Relaxed structures: Fm-3m MgSe(100) on Fm-3m Li2Te(110)

6 cells of MgSe(100) on 3 of Li2Te(110), with [011] along [1-1-2]; the film is strained by +3.0% and −2.9% in the plane and +0.1% along its normal. The learned potential PET-MAD placed the film on the substrate, for up to three pairs of terminations. DFT then relaxed up to 6 Å on each side of the interface, with the rest of the substrate held and the rest of the film rigid, and the same atoms of each slab alone.

The interface (48 Li, 42 Mg, 42 Se and 24 Te atoms), relaxed in r2SCAN+rVV10:
156
Lattice="4.5849 6.484 0 -9.1698 6.484 0 0 0 50.4" pbc="T T F"
Te -2.284 3.242 7.532
Te -6.869 9.726 7.532
Te -2.284 9.726 7.532
Li 0.009 1.809 7.704
Li -4.578 4.674 7.706
Li 0.007 4.674 7.706
Li -4.576 8.293 7.704
Li 0.009 8.293 7.704
Li -4.578 11.158 7.706
Li -2.291 1.647 9.81
Li -2.292 4.837 9.805
Li 2.293 4.837 9.805
Te -9.167 6.484 9.793
Te -4.582 6.484 9.793
Te 0.003 6.484 9.793
Li -6.876 8.131 9.81
Li -2.291 8.131 9.81
Li -2.292 11.321 9.805
Li 0 1.621 12.1
Te -2.292 3.242 12.1
Te 2.292 3.242 12.1
Li -4.585 4.863 12.1
Li 0 4.863 12.1
Li -4.585 8.105 12.1
Li 0 8.105 12.1
Te -2.292 9.726 12.1
Li -4.585 11.347 12.1
Te 0 0 14.392
Li -2.292 1.621 14.392
Li -6.877 4.863 14.392
Li -2.292 4.863 14.392
Li 2.292 4.863 14.392
Te -4.585 6.484 14.392
Te 0 6.484 14.392
Li -6.877 8.105 14.392
Li -2.292 8.105 14.392
Li 0 1.621 16.685
Te -2.292 3.242 16.685
Te 2.292 3.242 16.685
Li -4.585 4.863 16.685
Li 0 4.863 16.685
Li -4.585 8.105 16.685
Li 0 8.105 16.685
Te -2.292 9.726 16.685
Li -4.585 11.347 16.685
Te 0 0 18.977
Li -2.292 1.621 18.977
Li -6.877 4.863 18.977
Li -2.292 4.863 18.977
Li 2.292 4.863 18.977
Te -4.585 6.484 18.977
Te 0 6.484 18.977
Li -6.877 8.105 18.977
Li -2.292 8.105 18.977
Li 0.033 1.717 21.181
Li -4.618 4.766 21.178
Li -0.019 4.829 21.233
Li -4.655 8.049 21.23
Li 0.017 8.143 21.228
Li -4.524 11.402 21.231
Te -2.293 3.248 21.341
Te -2.352 9.686 21.302
Te -6.822 9.766 21.309
Li 2.354 5.167 23.234
Li -2.362 7.783 23.198
Te 0.091 0.211 23.381
Te -4.681 6.265 23.376
Te -0.001 6.485 23.408
Li -2.297 4.983 23.638
Li 2.294 7.989 23.555
Li -6.676 8.087 23.634
Li -2.5 11.351 23.631
Se 0.353 3.685 26.344
Mg 0.003 6.462 26.345
Mg 0.67 0.971 26.373
Mg -5.255 5.462 26.377
Se -5.766 8.179 26.386
Se -0.349 9.233 26.352
Se -3.401 11.218 26.375
Se -2.616 5.914 26.493
Se 2.62 6.989 26.505
Mg -3.059 8.592 26.682
Mg -6.106 10.802 26.69
Mg -2.289 3.207 26.754
Mg 0.391 3.75 29.098
Mg -5.78 8.061 29.145
Mg -0.386 9.163 29.099
Mg -3.385 11.334 29.141
Se -5.331 5.396 29.16
Mg -2.647 5.92 29.198
Se 0 6.455 29.182
Mg 2.651 6.988 29.2
Se -8.42 7.515 29.16
Se -2.29 3.213 29.29
Se -3.064 8.618 29.251
Se -6.101 10.775 29.256
Mg -2.291 3.213 31.928
Se 0.384 3.754 31.928
Mg -5.347 5.375 31.928
Se -2.673 5.915 31.928
Mg 0.002 6.455 31.928
Se 2.676 6.996 31.928
Mg -8.404 7.536 31.928
Se -5.729 8.076 31.928
Mg -3.055 8.617 31.928
Se -0.38 9.157 31.928
Mg -6.111 10.778 31.928
Se -3.437 11.318 31.928
Se -2.291 3.213 34.656
Mg 0.384 3.754 34.656
Se -5.347 5.375 34.656
Mg -2.673 5.915 34.656
Se 0.002 6.455 34.656
Mg 2.676 6.996 34.656
Se -8.404 7.536 34.656
Mg -5.729 8.076 34.656
Se -3.055 8.617 34.656
Mg -0.38 9.157 34.656
Se -6.111 10.778 34.656
Mg -3.437 11.318 34.656
Mg -2.291 3.213 37.384
Se 0.384 3.754 37.384
Mg -5.347 5.375 37.384
Se -2.673 5.915 37.384
Mg 0.002 6.455 37.384
Se 2.676 6.996 37.384
Mg -8.404 7.536 37.384
Se -5.729 8.076 37.384
Mg -3.055 8.617 37.384
Se -0.38 9.157 37.384
Mg -6.111 10.778 37.384
Se -3.437 11.318 37.384
Se -2.292 3.213 40.07
Se -5.348 5.374 40.07
Se 0.001 6.455 40.07
Se -8.405 7.535 40.07
Se -3.056 8.616 40.07
Se -6.112 10.778 40.07
Mg 0.386 3.758 40.175
Mg -2.67 5.919 40.175
Mg 2.679 7 40.175
Mg -5.727 8.081 40.175
Mg -0.378 9.161 40.175
Mg -3.434 11.323 40.175
Mg -2.284 3.219 42.698
Mg -5.34 5.38 42.698
Mg 0.009 6.461 42.698
Mg -8.397 7.542 42.698
Mg -3.048 8.622 42.698
Mg -6.104 10.783 42.698
Se 0.39 3.753 42.91
Se -2.666 5.914 42.91
Se 2.683 6.995 42.91
Se -5.723 8.076 42.91
Se -0.374 9.156 42.91
Se -3.43 11.318 42.91

The strained slab of Fm-3m MgSe(100) alone (42 Mg and 42 Se atoms), relaxed in r2SCAN+rVV10:
84
Lattice="4.5849 6.484 0 -9.1698 6.484 0 0 0 30.24" pbc="T T F"
Se 0.386 3.757 6.845
Se -2.671 5.919 6.845
Se 2.678 6.999 6.845
Se -5.728 8.08 6.845
Se -0.378 9.161 6.845
Se -3.435 11.322 6.845
Mg -2.289 3.218 7.079
Mg -5.345 5.38 7.079
Mg 0.004 6.46 7.079
Mg -8.402 7.541 7.079
Mg -3.053 8.621 7.079
Mg -6.109 10.783 7.079
Mg 0.386 3.757 9.6
Mg -2.671 5.918 9.6
Mg 2.678 6.998 9.6
Mg -5.727 8.079 9.6
Mg -0.378 9.16 9.6
Mg -3.435 11.321 9.6
Se -2.289 3.216 9.693
Se -5.345 5.377 9.693
Se 0.004 6.458 9.694
Se -8.402 7.538 9.693
Se -3.053 8.619 9.693
Se -6.11 10.78 9.693
Mg -2.29 3.212 12.392
Se 0.384 3.753 12.392
Mg -5.347 5.374 12.392
Se -2.672 5.914 12.392
Mg 0.002 6.454 12.392
Se 2.677 6.995 12.392
Mg -8.404 7.535 12.392
Se -5.729 8.075 12.392
Mg -3.055 8.616 12.392
Se -0.38 9.156 12.392
Mg -6.111 10.777 12.392
Se -3.437 11.317 12.392
Se -2.29 3.212 15.121
Mg 0.384 3.753 15.121
Se -5.347 5.374 15.121
Mg -2.672 5.914 15.121
Se 0.002 6.454 15.121
Mg 2.677 6.995 15.121
Se -8.404 7.535 15.121
Mg -5.729 8.075 15.121
Se -3.055 8.616 15.121
Mg -0.38 9.156 15.121
Se -6.111 10.777 15.121
Mg -3.437 11.317 15.121
Mg -2.29 3.212 17.849
Se 0.384 3.753 17.849
Mg -5.347 5.374 17.849
Se -2.672 5.914 17.849
Mg 0.002 6.454 17.849
Se 2.677 6.995 17.849
Mg -8.404 7.535 17.849
Se -5.729 8.075 17.849
Mg -3.055 8.616 17.849
Se -0.38 9.156 17.849
Mg -6.111 10.777 17.849
Se -3.437 11.317 17.849
Se -2.291 3.212 20.535
Se -5.348 5.373 20.535
Se 0.001 6.454 20.535
Se -8.405 7.535 20.535
Se -3.055 8.615 20.535
Se -6.112 10.777 20.535
Mg 0.387 3.757 20.64
Mg -2.67 5.918 20.64
Mg 2.679 6.999 20.64
Mg -5.727 8.08 20.64
Mg -0.378 9.16 20.64
Mg -3.434 11.322 20.64
Mg -2.283 3.218 23.162
Mg -5.34 5.379 23.162
Mg 0.009 6.46 23.162
Mg -8.397 7.54 23.162
Mg -3.048 8.621 23.162
Mg -6.104 10.782 23.162
Se 0.391 3.752 23.374
Se -2.666 5.913 23.374
Se 2.683 6.994 23.374
Se -5.723 8.075 23.374
Se -0.374 9.155 23.374
Se -3.43 11.317 23.374
